Relaxed structures: Ir(111) on NaCl(001) (rock salt structure)

The metal film is strained to fit the substrate, and the learned potential PET-MAD placed it. DFT then relaxed the substrate's upper half and the film's two nearest planes, with the rest of the film rigid.

The substrate's slab alone (15 Cl and 15 Na atoms), relaxed in r2SCAN+rVV10:
30
Lattice="3.9366 3.9366 0 -7.8732 11.8098 0 0 0 26.3865" pbc="T T F"
Cl 0.001 0 5.5
Cl 0.001 3.937 5.5
Cl -3.935 7.873 5.5
Cl 0.001 7.873 5.5
Cl -3.935 11.81 5.5
Na 1.97 1.969 5.595
Na -1.966 5.905 5.595
Na 1.97 5.905 5.595
Na -5.903 9.842 5.595
Na -1.966 9.842 5.595
Na 0 0 8.342
Cl 1.968 1.968 8.342
Na 0 3.937 8.342
Cl -1.968 5.905 8.342
Cl 1.968 5.905 8.342
Na -3.937 7.873 8.342
Na 0 7.873 8.342
Cl -5.905 9.841 8.342
Cl -1.968 9.841 8.342
Na -3.937 11.81 8.342
Na -1.956 5.913 11.089
Na 1.98 5.913 11.089
Na -5.893 9.849 11.089
Na -1.956 9.849 11.089
Na -5.893 13.786 11.089
Cl 0.01 3.943 11.181
Cl -3.926 7.88 11.181
Cl 0.01 7.88 11.181
Cl -7.863 11.816 11.181
Cl -3.926 11.816 11.181

The strained film alone (48 Ir atoms), relaxed in r2SCAN+rVV10:
48
Lattice="3.9366 3.9366 0 -7.8732 11.8098 0 0 0 26.3865" pbc="T T F"
Ir -0.519 2.655 13.568
Ir 1.449 4.623 13.568
Ir -1.175 5.279 13.568
Ir -3.8 5.935 13.568
Ir 0.793 7.248 13.568
Ir -1.831 7.904 13.568
Ir -4.456 8.56 13.568
Ir -2.487 10.528 13.568
Ir -5.112 11.184 13.568
Ir -7.736 11.84 13.568
Ir -3.143 13.152 13.568
Ir -5.768 13.809 13.568
Ir 0.591 1.552 15.734
Ir 2.559 3.521 15.734
Ir -0.065 4.177 15.734
Ir -2.69 4.833 15.734
Ir 1.903 6.145 15.734
Ir -0.721 6.801 15.734
Ir -3.346 7.457 15.734
Ir -1.377 9.425 15.734
Ir -4.002 10.082 15.734
Ir -6.626 10.738 15.734
Ir -2.034 12.05 15.734
Ir -4.658 12.706 15.734
Ir 1.039 3.069 17.903
Ir -1.585 3.725 17.903
Ir 3.008 5.037 17.903
Ir 0.383 5.694 17.903
Ir -2.241 6.35 17.903
Ir -0.273 8.318 17.903
Ir -2.897 8.974 17.903
Ir -5.521 9.63 17.903
Ir -0.929 10.942 17.903
Ir -3.553 11.598 17.903
Ir -6.178 12.255 17.903
Ir -4.209 14.223 17.903
Ir -0.491 2.632 20.117
Ir 1.477 4.6 20.117
Ir -1.147 5.256 20.117
Ir -3.772 5.912 20.117
Ir 0.821 7.224 20.117
Ir -1.804 7.881 20.117
Ir -4.428 8.537 20.117
Ir -2.46 10.505 20.117
Ir -5.084 11.161 20.117
Ir -7.708 11.817 20.117
Ir -3.116 13.129 20.117
Ir -5.74 13.785 20.117
